Relaxed structures from a DFT study of CH3C(CH)OH adsorbed on Ir(211)

They can include metastable forms and reference structures, such as a clean host or a free molecule. Learned potentials proposed many of the starting structures, and made any amorphous part.

A slab (C3H5Ir72O), relaxed in rev-vdW-DF2 with the first 36 atoms held:
81
Lattice="10.5678 0 0 -2.1136 10.3543 0 0 0 25" pbc="T T F"
Ir 9.511 0.863 6
Ir 7.397 2.589 6
Ir 5.284 4.314 6
Ir 3.17 6.04 6
Ir 1.057 7.766 6
Ir -1.057 9.492 6
Ir 3.523 0 6.788
Ir 1.409 1.726 6.788
Ir -0.705 3.451 6.788
Ir 7.75 5.177 6.788
Ir 5.636 6.903 6.788
Ir 3.523 8.629 6.788
Ir 5.988 0.863 7.575
Ir 3.875 2.589 7.575
Ir 1.761 4.314 7.575
Ir -0.352 6.04 7.575
Ir 8.102 7.766 7.575
Ir 5.988 9.492 7.575
Ir 0 0 8.363
Ir 8.454 1.726 8.363
Ir 6.341 3.451 8.363
Ir 4.227 5.177 8.363
Ir 2.114 6.903 8.363
Ir 0 8.629 8.363
Ir 2.466 0.863 9.151
Ir 0.352 2.589 9.151
Ir 8.806 4.314 9.151
Ir 6.693 6.04 9.151
Ir 4.579 7.766 9.151
Ir 2.466 9.492 9.151
Ir 7.045 0 9.938
Ir 4.932 1.726 9.938
Ir 2.818 3.451 9.938
Ir 0.705 5.177 9.938
Ir -1.409 6.903 9.938
Ir 7.045 8.629 9.938
Ir 9.492 0.846 10.716
Ir 7.381 2.568 10.717
Ir 5.269 4.296 10.719
Ir 3.152 6.021 10.718
Ir 1.044 7.748 10.717
Ir -1.071 9.475 10.721
Ir 1.386 1.702 11.457
Ir 9.841 3.43 11.455
Ir 7.731 5.154 11.458
Ir 5.616 6.881 11.457
Ir 3.504 8.605 11.455
Ir 1.388 10.325 11.461
Ir 6.002 0.861 12.261
Ir 3.879 2.596 12.255
Ir 1.757 4.329 12.261
Ir -0.348 6.055 12.252
Ir 8.114 7.771 12.273
Ir 6.006 9.488 12.272
Ir 10.565 0.008 13.118
Ir 8.457 1.733 13.149
Ir 6.338 3.447 13.149
Ir 2.117 6.911 13.147
Ir 4.22 5.179 13.153
Ir -0.006 8.622 13.161
Ir 2.46 0.865 13.777
Ir 0.344 2.583 13.78
Ir 8.791 4.3 13.773
Ir 6.656 5.999 13.761
Ir 4.564 7.752 13.776
Ir 2.454 9.482 13.783
Ir 4.878 1.654 14.501
Ir 2.754 3.386 14.501
Ir 0.631 5.117 14.5
Ir 4.87 10.283 14.502
Ir 9.097 6.825 14.577
Ir 6.984 8.582 14.572
H -0.727 9.237 15.748
C 8.05 7.587 16.155
O -1.275 9.647 16.471
H 7.388 6.915 16.716
C 8.217 8.884 16.705
H 9.255 0.122 17.64
C 7.382 9.42 17.825
H 6.455 8.848 17.939
H 7.963 9.37 18.761

A slab (C3H5Ir72O), relaxed in rev-vdW-DF2 with the first 36 atoms held:
81
Lattice="10.5678 0 0 -2.1136 10.3543 0 0 0 25" pbc="T T F"
Ir 9.511 0.863 6
Ir 7.397 2.589 6
Ir 5.284 4.314 6
Ir 3.17 6.04 6
Ir 1.057 7.766 6
Ir -1.057 9.492 6
Ir 3.523 0 6.788
Ir 1.409 1.726 6.788
Ir -0.705 3.451 6.788
Ir 7.75 5.177 6.788
Ir 5.636 6.903 6.788
Ir 3.523 8.629 6.788
Ir 5.988 0.863 7.575
Ir 3.875 2.589 7.575
Ir 1.761 4.314 7.575
Ir -0.352 6.04 7.575
Ir 8.102 7.766 7.575
Ir 5.988 9.492 7.575
Ir 0 0 8.363
Ir 8.454 1.726 8.363
Ir 6.341 3.451 8.363
Ir 4.227 5.177 8.363
Ir 2.114 6.903 8.363
Ir 0 8.629 8.363
Ir 2.466 0.863 9.151
Ir 0.352 2.589 9.151
Ir 8.806 4.314 9.151
Ir 6.693 6.04 9.151
Ir 4.579 7.766 9.151
Ir 2.466 9.492 9.151
Ir 7.045 0 9.938
Ir 4.932 1.726 9.938
Ir 2.818 3.451 9.938
Ir 0.705 5.177 9.938
Ir -1.409 6.903 9.938
Ir 7.045 8.629 9.938
Ir 9.494 0.845 10.72
Ir 7.381 2.572 10.716
Ir 5.269 4.295 10.713
Ir 3.155 6.027 10.72
Ir 1.039 7.75 10.72
Ir -1.073 9.472 10.717
Ir 7.731 5.156 11.445
Ir 1.374 1.708 11.484
Ir 9.848 3.422 11.477
Ir 5.613 6.873 11.459
Ir 3.5 8.612 11.456
Ir 1.388 10.335 11.454
Ir 3.879 2.597 12.243
Ir 5.986 0.877 12.261
Ir 1.776 4.324 12.268
Ir -0.328 6.034 12.282
Ir 8.117 7.763 12.26
Ir 5.993 9.498 12.256
Ir 8.44 1.726 13.146
Ir 6.328 3.458 13.14
Ir 4.221 5.175 13.136
Ir 2.122 6.913 13.124
Ir 0.006 8.633 13.149
Ir 8.453 10.342 13.139
Ir 2.465 0.85 13.778
Ir 0.339 2.558 13.795
Ir 8.747 4.317 13.76
Ir 6.672 6.033 13.778
Ir 4.573 7.764 13.78
Ir 2.459 9.485 13.781
Ir 4.867 1.664 14.497
Ir 9.081 6.833 14.504
Ir 6.992 8.56 14.501
Ir 4.872 10.288 14.502
Ir 2.812 3.387 14.578
Ir 0.604 5.12 14.58
O 0.067 2.629 16.079
H 9.655 2.59 16.15
C 1.865 4.255 16.122
C 0.497 3.971 16.421
H 2.398 4.971 16.761
H 9.247 4.561 17.422
C -0.239 4.505 17.616
H 0.111 5.517 17.853
H -0.071 3.852 18.49

A slab (C3H5Ir72O), relaxed in rev-vdW-DF2 with the first 36 atoms held:
81
Lattice="10.5678 0 0 -2.1136 10.3543 0 0 0 25" pbc="T T F"
Ir 9.511 0.863 6
Ir 7.397 2.589 6
Ir 5.284 4.314 6
Ir 3.17 6.04 6
Ir 1.057 7.766 6
Ir -1.057 9.492 6
Ir 3.523 0 6.788
Ir 1.409 1.726 6.788
Ir -0.705 3.451 6.788
Ir 7.75 5.177 6.788
Ir 5.636 6.903 6.788
Ir 3.523 8.629 6.788
Ir 5.988 0.863 7.575
Ir 3.875 2.589 7.575
Ir 1.761 4.314 7.575
Ir -0.352 6.04 7.575
Ir 8.102 7.766 7.575
Ir 5.988 9.492 7.575
Ir 0 0 8.363
Ir 8.454 1.726 8.363
Ir 6.341 3.451 8.363
Ir 4.227 5.177 8.363
Ir 2.114 6.903 8.363
Ir 0 8.629 8.363
Ir 2.466 0.863 9.151
Ir 0.352 2.589 9.151
Ir 8.806 4.314 9.151
Ir 6.693 6.04 9.151
Ir 4.579 7.766 9.151
Ir 2.466 9.492 9.151
Ir 7.045 0 9.938
Ir 4.932 1.726 9.938
Ir 2.818 3.451 9.938
Ir 0.705 5.177 9.938
Ir -1.409 6.903 9.938
Ir 7.045 8.629 9.938
Ir 9.499 0.845 10.717
Ir 7.383 2.572 10.721
Ir 5.265 4.298 10.716
Ir 3.154 6.02 10.717
Ir 1.042 7.747 10.719
Ir -1.074 9.473 10.718
Ir 1.391 1.702 11.455
Ir 9.842 3.422 11.461
Ir 7.726 5.154 11.458
Ir 5.614 6.882 11.455
Ir 3.504 8.605 11.457
Ir 1.389 10.332 11.456
Ir 5.999 0.868 12.272
Ir 3.893 2.585 12.271
Ir 1.775 4.313 12.261
Ir -0.348 6.047 12.255
Ir 8.098 7.781 12.261
Ir 5.993 9.507 12.253
Ir 0.004 0.007 13.147
Ir 6.338 3.46 13.121
Ir 4.23 5.184 13.149
Ir 2.111 6.899 13.15
Ir 8.449 1.72 13.162
Ir -0.007 8.63 13.153
Ir 2.454 0.849 13.776
Ir 0.341 2.579 13.783
Ir 8.8 4.316 13.777
Ir 6.684 6.035 13.78
Ir 4.564 7.752 13.774
Ir 2.429 9.451 13.762
Ir 2.758 3.379 14.503
Ir 0.651 5.106 14.501
Ir 9.095 6.838 14.5
Ir 6.973 8.567 14.5
Ir 4.875 1.68 14.567
Ir 4.867 10.278 14.572
H 7.83 2.291 15.709
C 5.978 0.736 16.163
O 7.343 2.704 16.476
H 5.301 0.09 16.738
C 6.264 1.984 16.765
H 5.275 3.603 17.742
C 5.497 2.541 17.919
H 4.563 1.993 18.079
H 6.12 2.481 18.826

A slab (C3H5Ir72O), relaxed in rev-vdW-DF2 with the first 36 atoms held:
81
Lattice="10.5678 0 0 -2.1136 10.3543 0 0 0 25" pbc="T T F"
Ir 9.511 0.863 6
Ir 7.397 2.589 6
Ir 5.284 4.314 6
Ir 3.17 6.04 6
Ir 1.057 7.766 6
Ir -1.057 9.492 6
Ir 3.523 0 6.788
Ir 1.409 1.726 6.788
Ir -0.705 3.451 6.788
Ir 7.75 5.177 6.788
Ir 5.636 6.903 6.788
Ir 3.523 8.629 6.788
Ir 5.988 0.863 7.575
Ir 3.875 2.589 7.575
Ir 1.761 4.314 7.575
Ir -0.352 6.04 7.575
Ir 8.102 7.766 7.575
Ir 5.988 9.492 7.575
Ir 0 0 8.363
Ir 8.454 1.726 8.363
Ir 6.341 3.451 8.363
Ir 4.227 5.177 8.363
Ir 2.114 6.903 8.363
Ir 0 8.629 8.363
Ir 2.466 0.863 9.151
Ir 0.352 2.589 9.151
Ir 8.806 4.314 9.151
Ir 6.693 6.04 9.151
Ir 4.579 7.766 9.151
Ir 2.466 9.492 9.151
Ir 7.045 0 9.938
Ir 4.932 1.726 9.938
Ir 2.818 3.451 9.938
Ir 0.705 5.177 9.938
Ir -1.409 6.903 9.938
Ir 7.045 8.629 9.938
Ir 9.495 0.841 10.72
Ir 7.382 2.57 10.719
Ir 5.267 4.295 10.719
Ir 3.158 6.02 10.716
Ir 1.042 7.749 10.719
Ir -1.076 9.475 10.718
Ir 1.384 1.704 11.459
Ir 9.846 3.427 11.455
Ir 7.727 5.155 11.456
Ir 5.618 6.879 11.454
Ir 3.503 8.602 11.457
Ir 1.385 10.331 11.461
Ir 5.993 0.87 12.256
Ir 3.872 2.602 12.261
Ir 1.766 4.329 12.257
Ir -0.344 6.042 12.264
Ir 8.123 7.761 12.276
Ir 6.003 9.491 12.263
Ir 0.002 0.002 13.147
Ir 4.229 5.18 13.147
Ir 2.116 6.902 13.13
Ir 0.003 8.635 13.128
Ir 8.454 1.724 13.155
Ir 6.339 3.451 13.153
Ir 2.458 0.853 13.781
Ir 0.337 2.574 13.782
Ir 8.777 4.28 13.765
Ir 6.671 6.025 13.771
Ir 4.566 7.757 13.78
Ir 2.461 9.485 13.779
Ir 4.87 1.66 14.502
Ir 2.748 3.383 14.501
Ir 6.98 8.551 14.504
Ir 4.877 10.283 14.502
Ir 0.646 5.114 14.562
Ir 9.096 6.865 14.564
C -0.002 6.341 16.056
H 0.616 7.218 16.3
H 9.28 4.28 16.373
C -1.077 6.086 16.94
O 8.911 4.883 17.07
H -1.126 8.047 17.814
C 9.063 7.039 18.009
H 7.966 7.064 18.076
H -1.121 6.685 18.981

A slab (C3H5Ir72O), relaxed in rev-vdW-DF2 with the first 36 atoms held:
81
Lattice="10.5678 0 0 -2.1136 10.3543 0 0 0 25" pbc="T T F"
Ir 9.511 0.863 6
Ir 7.397 2.589 6
Ir 5.284 4.314 6
Ir 3.17 6.04 6
Ir 1.057 7.766 6
Ir -1.057 9.492 6
Ir 3.523 0 6.788
Ir 1.409 1.726 6.788
Ir -0.705 3.451 6.788
Ir 7.75 5.177 6.788
Ir 5.636 6.903 6.788
Ir 3.523 8.629 6.788
Ir 5.988 0.863 7.575
Ir 3.875 2.589 7.575
Ir 1.761 4.314 7.575
Ir -0.352 6.04 7.575
Ir 8.102 7.766 7.575
Ir 5.988 9.492 7.575
Ir 0 0 8.363
Ir 8.454 1.726 8.363
Ir 6.341 3.451 8.363
Ir 4.227 5.177 8.363
Ir 2.114 6.903 8.363
Ir 0 8.629 8.363
Ir 2.466 0.863 9.151
Ir 0.352 2.589 9.151
Ir 8.806 4.314 9.151
Ir 6.693 6.04 9.151
Ir 4.579 7.766 9.151
Ir 2.466 9.492 9.151
Ir 7.045 0 9.938
Ir 4.932 1.726 9.938
Ir 2.818 3.451 9.938
Ir 0.705 5.177 9.938
Ir -1.409 6.903 9.938
Ir 7.045 8.629 9.938
Ir 9.496 0.842 10.718
Ir 7.383 2.57 10.719
Ir 5.268 4.294 10.717
Ir 3.158 6.018 10.717
Ir 1.043 7.749 10.721
Ir -1.072 9.476 10.717
Ir 1.389 1.703 11.455
Ir 9.846 3.427 11.457
Ir 7.731 5.154 11.458
Ir 5.62 6.877 11.455
Ir 3.505 8.601 11.457
Ir 1.384 10.328 11.461
Ir 5.995 0.868 12.255
Ir 3.871 2.601 12.261
Ir 1.754 4.331 12.272
Ir -0.349 6.053 12.273
Ir 8.116 7.773 12.252
Ir 6.004 9.49 12.262
Ir 0.007 0.004 13.147
Ir 6.337 3.447 13.149
Ir 4.234 5.181 13.149
Ir 2.122 6.902 13.118
Ir 8.457 1.719 13.153
Ir -0.005 8.621 13.16
Ir 2.459 0.849 13.783
Ir 0.342 2.57 13.777
Ir 8.773 4.27 13.761
Ir 6.682 6.022 13.773
Ir 4.576 7.756 13.78
Ir 2.469 9.486 13.777
Ir 4.872 1.658 14.501
Ir 2.761 3.377 14.502
Ir 7.001 8.544 14.5
Ir 4.88 10.279 14.501
Ir 0.671 5.107 14.572
Ir 9.095 6.827 14.577
H 0.752 8.027 15.755
C -0.522 5.949 16.154
O 1.262 7.564 16.472
H -1.051 5.166 16.714
C 0.722 6.358 16.7
H 2.494 5.609 17.634
C 1.41 5.639 17.817
H 1.03 4.618 17.927
H 1.246 6.194 18.756
